Relaxed surfaces of Zr6C4Ga (P63/mmc)

Miller indices refer to the conventional cell with roughly a = 3.3 Å, c = 35.3 Å. A slab's termination, or an adsorbate's site, needn't be the most stable one. Unless it was free, the lattice is the bulk crystal's, which may come from another functional.

A (0001) slab (8 C, 2 Ga and 12 Zr atoms), relaxed in RPBE:
22
Lattice="3.3645 0 0 -1.6823 2.9137 0 0 0 48.0667" pbc="T T F"
Zr 0 1.942 7.523
C 1.682 0.971 8.646
Zr 0 0 10.097
C 0 1.942 11.51
Zr 1.682 0.971 12.683
Ga 0 0 15.024
Zr 1.682 0.971 17.36
C 0 1.942 18.536
Zr 0 0 19.954
C 1.682 0.971 21.373
Zr 0 1.942 22.549
Zr 1.682 0.971 25.517
C 0 1.942 26.694
Zr 0 0 28.112
C 1.682 0.971 29.531
Zr 0 1.942 30.706
Ga 0 0 33.043
Zr 0 1.942 35.384
C 1.682 0.971 36.557
Zr 0 0 37.97
C 0 1.942 39.421
Zr 1.682 0.971 40.544

A (0001) slab with H added as an adsorbate (32 C, 8 Ga, 1 H and 48 Zr atoms), relaxed in RPBE with the first 44 atoms held:
89
Lattice="6.729 0 0 -3.3645 5.8275 0 0 0 48.0667" pbc="T T F"
Zr 0 1.942 6.273
Zr 3.365 1.942 6.273
Zr -1.682 4.856 6.273
Zr 1.682 4.856 6.273
C 1.682 0.971 7.396
C 5.047 0.971 7.396
C 0 3.885 7.396
C 3.365 3.885 7.396
Zr 0 0 8.847
Zr 3.365 0 8.847
Zr -1.682 2.914 8.847
Zr 1.682 2.914 8.847
C 0 1.942 10.26
C 3.365 1.942 10.26
C -1.682 4.856 10.26
C 1.682 4.856 10.26
Zr 1.682 0.971 11.433
Zr 5.047 0.971 11.433
Zr 0 3.885 11.433
Zr 3.365 3.885 11.433
Ga 0 0 13.774
Ga 3.365 0 13.774
Ga -1.682 2.914 13.774
Ga 1.682 2.914 13.774
Zr 1.682 0.971 16.11
Zr 5.047 0.971 16.11
Zr 0 3.885 16.11
Zr 3.365 3.885 16.11
C 0 1.942 17.286
C 3.365 1.942 17.286
C -1.682 4.856 17.286
C 1.682 4.856 17.286
Zr 0 0 18.704
Zr 3.365 0 18.704
Zr -1.682 2.914 18.704
Zr 1.682 2.914 18.704
C 1.682 0.971 20.123
C 5.047 0.971 20.123
C 0 3.885 20.123
C 3.365 3.885 20.123
Zr 0 1.942 21.299
Zr 3.365 1.942 21.299
Zr -1.682 4.856 21.299
Zr 1.682 4.856 21.299
Zr 1.682 0.971 24.267
Zr 5.047 0.971 24.267
Zr 0 3.885 24.267
Zr 3.365 3.885 24.267
C 0 1.942 25.446
C 3.365 1.942 25.446
C -1.682 4.856 25.446
C 1.682 4.856 25.446
Zr 0 0 26.865
Zr 3.365 0.001 26.866
Zr 1.683 2.913 26.866
Zr 5.046 2.913 26.866
C 1.684 0.972 28.286
C 5.045 0.972 28.286
C 0 3.885 28.281
C 3.365 3.883 28.286
Zr 0 1.943 29.46
Zr 3.365 1.942 29.468
Zr -1.682 4.856 29.46
Zr 1.682 4.856 29.46
Ga 0 0 31.794
Ga -1.65 2.932 31.793
Ga 1.65 2.932 31.793
Ga 0 5.791 31.793
Zr 0 1.944 34.13
Zr 3.365 1.942 34.119
Zr -1.681 4.856 34.13
Zr 1.681 4.856 34.13
C 1.683 0.972 35.301
C 5.046 0.972 35.301
C 0 3.885 35.311
C 3.365 3.884 35.301
Zr 0 0 36.718
Zr 3.365 0.012 36.721
Zr 1.692 2.908 36.721
Zr 5.037 2.908 36.721
C 0 1.948 38.162
C 3.365 1.942 38.155
C -1.677 4.853 38.162
C 1.677 4.853 38.162
Zr 1.67 0.964 39.302
Zr 5.059 0.964 39.302
Zr 0 3.885 39.286
Zr 3.365 3.899 39.302
H 0 0 40.333

A (0001) slab with H added as an adsorbate (32 C, 8 Ga, 1 H and 48 Zr atoms), relaxed in RPBE with the first 44 atoms held:
89
Lattice="6.729 0 0 -3.3645 5.8275 0 0 0 48.0667" pbc="T T F"
Zr 0 1.942 6.273
Zr 3.365 1.942 6.273
Zr -1.682 4.856 6.273
Zr 1.682 4.856 6.273
C 1.682 0.971 7.396
C 5.047 0.971 7.396
C 0 3.885 7.396
C 3.365 3.885 7.396
Zr 0 0 8.847
Zr 3.365 0 8.847
Zr -1.682 2.914 8.847
Zr 1.682 2.914 8.847
C 0 1.942 10.26
C 3.365 1.942 10.26
C -1.682 4.856 10.26
C 1.682 4.856 10.26
Zr 1.682 0.971 11.433
Zr 5.047 0.971 11.433
Zr 0 3.885 11.433
Zr 3.365 3.885 11.433
Ga 0 0 13.774
Ga 3.365 0 13.774
Ga -1.682 2.914 13.774
Ga 1.682 2.914 13.774
Zr 1.682 0.971 16.11
Zr 5.047 0.971 16.11
Zr 0 3.885 16.11
Zr 3.365 3.885 16.11
C 0 1.942 17.286
C 3.365 1.942 17.286
C -1.682 4.856 17.286
C 1.682 4.856 17.286
Zr 0 0 18.704
Zr 3.365 0 18.704
Zr -1.682 2.914 18.704
Zr 1.682 2.914 18.704
C 1.682 0.971 20.123
C 5.047 0.971 20.123
C 0 3.885 20.123
C 3.365 3.885 20.123
Zr 0 1.942 21.299
Zr 3.365 1.942 21.299
Zr -1.682 4.856 21.299
Zr 1.682 4.856 21.299
Zr 1.682 0.971 24.268
Zr 5.047 0.971 24.268
Zr 0 3.885 24.268
Zr 3.365 3.885 24.268
C 0 1.942 25.446
C 3.365 1.943 25.447
C -1.682 4.856 25.447
C 1.682 4.856 25.447
Zr 0 0 26.866
Zr 3.365 0 26.866
Zr -1.682 2.914 26.866
Zr 1.682 2.914 26.866
C 1.682 0.971 28.284
C 5.047 0.971 28.284
C 0 3.885 28.284
C 3.365 3.885 28.286
Zr 0 1.942 29.461
Zr 3.365 1.942 29.463
Zr -1.682 4.857 29.463
Zr 1.682 4.857 29.463
Ga 0 0.003 31.792
Ga 3.365 0 31.796
Ga -1.679 2.912 31.792
Ga 1.679 2.912 31.792
Zr 0 1.942 34.123
Zr 3.365 1.94 34.126
Zr -1.68 4.858 34.126
Zr 1.68 4.858 34.126
C 1.684 0.97 35.306
C 5.045 0.97 35.306
C 0 3.887 35.306
C 3.365 3.885 35.291
Zr 0 0.002 36.711
Zr 3.365 0 36.733
Zr -1.68 2.913 36.711
Zr 1.68 2.913 36.711
C 0 1.942 38.05
C 3.365 1.937 38.193
C -1.677 4.859 38.193
C 1.677 4.859 38.193
Zr 1.622 1.006 39.308
Zr 5.107 1.006 39.308
Zr 0 3.815 39.308
Zr 3.365 3.885 39.285
H 0 1.942 40.539

A (0001) slab (32 C, 8 Ga and 48 Zr atoms), relaxed in RPBE with the first 44 atoms held:
88
Lattice="6.729 0 0 -3.3645 5.8275 0 0 0 48.0667" pbc="T T F"
Zr 0 1.942 6.273
Zr 3.365 1.942 6.273
Zr -1.682 4.856 6.273
Zr 1.682 4.856 6.273
C 1.682 0.971 7.396
C 5.047 0.971 7.396
C 0 3.885 7.396
C 3.365 3.885 7.396
Zr 0 0 8.847
Zr 3.365 0 8.847
Zr -1.682 2.914 8.847
Zr 1.682 2.914 8.847
C 0 1.942 10.26
C 3.365 1.942 10.26
C -1.682 4.856 10.26
C 1.682 4.856 10.26
Zr 1.682 0.971 11.433
Zr 5.047 0.971 11.433
Zr 0 3.885 11.433
Zr 3.365 3.885 11.433
Ga 0 0 13.774
Ga 3.365 0 13.774
Ga -1.682 2.914 13.774
Ga 1.682 2.914 13.774
Zr 1.682 0.971 16.11
Zr 5.047 0.971 16.11
Zr 0 3.885 16.11
Zr 3.365 3.885 16.11
C 0 1.942 17.286
C 3.365 1.942 17.286
C -1.682 4.856 17.286
C 1.682 4.856 17.286
Zr 0 0 18.704
Zr 3.365 0 18.704
Zr -1.682 2.914 18.704
Zr 1.682 2.914 18.704
C 1.682 0.971 20.123
C 5.047 0.971 20.123
C 0 3.885 20.123
C 3.365 3.885 20.123
Zr 0 1.942 21.299
Zr 3.365 1.942 21.299
Zr -1.682 4.856 21.299
Zr 1.682 4.856 21.299
Zr 1.682 0.971 24.267
Zr 5.047 0.971 24.267
Zr 0 3.885 24.266
Zr 3.365 3.885 24.267
C 0 1.943 25.446
C 3.365 1.942 25.446
C -1.682 4.856 25.446
C 1.682 4.856 25.446
Zr 0 0 26.866
Zr 3.365 0 26.866
Zr -1.682 2.914 26.866
Zr 1.682 2.914 26.866
C 1.682 0.971 28.283
C 5.047 0.971 28.283
C 0 3.885 28.284
C 3.365 3.885 28.283
Zr 0 1.942 29.462
Zr 3.365 1.942 29.461
Zr -1.682 4.856 29.462
Zr 1.682 4.856 29.462
Ga 0 0 31.792
Ga 3.365 0.001 31.792
Ga 1.683 2.913 31.792
Ga 5.046 2.913 31.792
Zr 0 1.942 34.127
Zr 3.365 1.942 34.128
Zr -1.682 4.856 34.127
Zr 1.682 4.856 34.127
C 1.682 0.971 35.304
C 5.047 0.971 35.304
C 0 3.885 35.304
C 3.365 3.885 35.304
Zr 0 0 36.714
Zr 3.365 0 36.715
Zr -1.682 2.914 36.715
Zr 1.682 2.914 36.715
C 0 1.943 38.168
C 3.365 1.942 38.169
C -1.682 4.856 38.168
C 1.682 4.856 38.168
Zr 1.682 0.971 39.291
Zr 5.047 0.971 39.291
Zr 0 3.885 39.291
Zr 3.365 3.885 39.291
